Relaxed surfaces of LaGaO (Cmcm)

Miller indices refer to the conventional cell with roughly a = 4.0 Å, b = 13.3 Å, c = 4.2 Å. A slab's termination, or an adsorbate's site, needn't be the most stable one. Unless it was free, the lattice is the bulk crystal's, which may come from another functional.

A (150) slab (10 Ga, 10 La and 10 O atoms), relaxed in r2SCAN with the first 10 atoms held:
30
Lattice="4.2848 0 0 0 12.5563 0 0 0 27.4002" pbc="T T F"
Ga 3.214 11.237 12.385
O 1.071 3.875 12.617
La 1.071 1.514 12.821
La 3.214 4.532 13.509
O 3.214 2.171 13.713
Ga 1.071 7.364 13.945
Ga 3.214 7.982 14.783
O 1.071 0.619 15.015
La 1.071 10.815 15.219
La 3.214 1.276 15.907
La 1.071 8.508 8.189
O 1.071 10.725 8.181
O 3.214 8.896 8.931
La 3.214 11.361 9.043
Ga 1.071 1.431 9.264
Ga 3.214 2.201 9.868
O 1.071 7.132 10.043
La 1.071 4.786 10.496
La 3.214 7.835 11.165
O 3.214 5.473 11.291
Ga 1.071 10.316 11.778
O 3.214 11.485 16.211
Ga 3.214 5.264 16.67
Ga 1.071 3.885 16.825
O 1.071 10.002 17.542
La 1.071 7.64 17.618
La 3.214 10.582 18.303
O 3.214 8.347 18.486
Ga 1.071 1.861 18.6
Ga 3.214 3.436 18.676

A (010) slab (8 Ga, 8 La and 8 O atoms), relaxed in r2SCAN with the first 10 atoms held:
24
Lattice="4.0436 0 0 0 8.5696 0 0 0 28.5041" pbc="T T F"
Ga 0 3.214 12.195
Ga 0 7.498 12.195
Ga 0 1.071 13.236
Ga 0 5.356 13.236
La 2.022 3.214 15.268
La 2.022 7.498 15.268
O 2.022 1.071 16.376
O 2.022 5.356 16.376
O 0 3.214 16.504
O 0 7.498 16.504
La 0 3.213 8.095
La 0 7.499 8.095
O 0 1.071 8.988
O 0 5.356 8.982
O 2.022 3.213 9.137
O 2.022 7.499 9.137
La 2.022 1.071 10.424
La 2.022 5.356 10.422
La 0 1.071 17.539
La 0 5.356 17.613
Ga 2.021 4.004 20.262
Ga 2.021 6.707 20.263
Ga 4.042 8.264 20.549
Ga 4.042 2.447 20.55

A (171) slab (14 Ga, 14 La and 14 O atoms), relaxed in r2SCAN with the first 18 atoms held:
42
Lattice="5.8915 0 0 -2.0695 12.7048 0 0 0 26.1587" pbc="T T F"
La 1.826 2.491 11.268
O 0.268 4.331 11.303
Ga -0.073 11.622 11.346
O 3.213 4.407 11.407
La 1.655 6.247 11.443
Ga 1.485 9.821 11.365
La 4.942 0.108 12.992
O 3.384 1.949 13.027
O 0.438 2.024 13.131
Ga 4.601 7.438 13.089
Ga 3.043 9.24 13.07
La 4.772 3.865 13.167
La 0.097 10.43 14.716
Ga 1.826 5.056 14.813
Ga 0.268 6.857 14.794
O -1.461 12.271 14.751
La 1.996 1.482 14.891
O 1.485 12.346 14.855
La 1.621 7.387 7.873
O 0.246 9.134 8.03
Ga 2.669 1.244 8.145
Ga 0.646 2.52 8.088
O 3.004 9.145 8.051
La 1.627 10.913 8.409
Ga 4.723 1.359 9.445
Ga -1.329 12.507 9.364
O 3.104 6.62 9.471
O 0.163 6.66 9.528
La 4.622 4.78 9.605
La -1.325 8.632 9.695
La 3.077 8.045 16.464
O 1.59 10.018 16.631
La 3.022 11.898 16.554
Ga 4.99 2.614 16.714
O -1.351 10.057 16.688
Ga 3.082 4.171 16.795
La 0.126 5.765 17.75
Ga 1.153 2.729 18.014
Ga 3.176 1.452 18.071
O 1.507 7.543 18.129
O 4.64 7.533 18.108
La 0.131 9.29 18.286
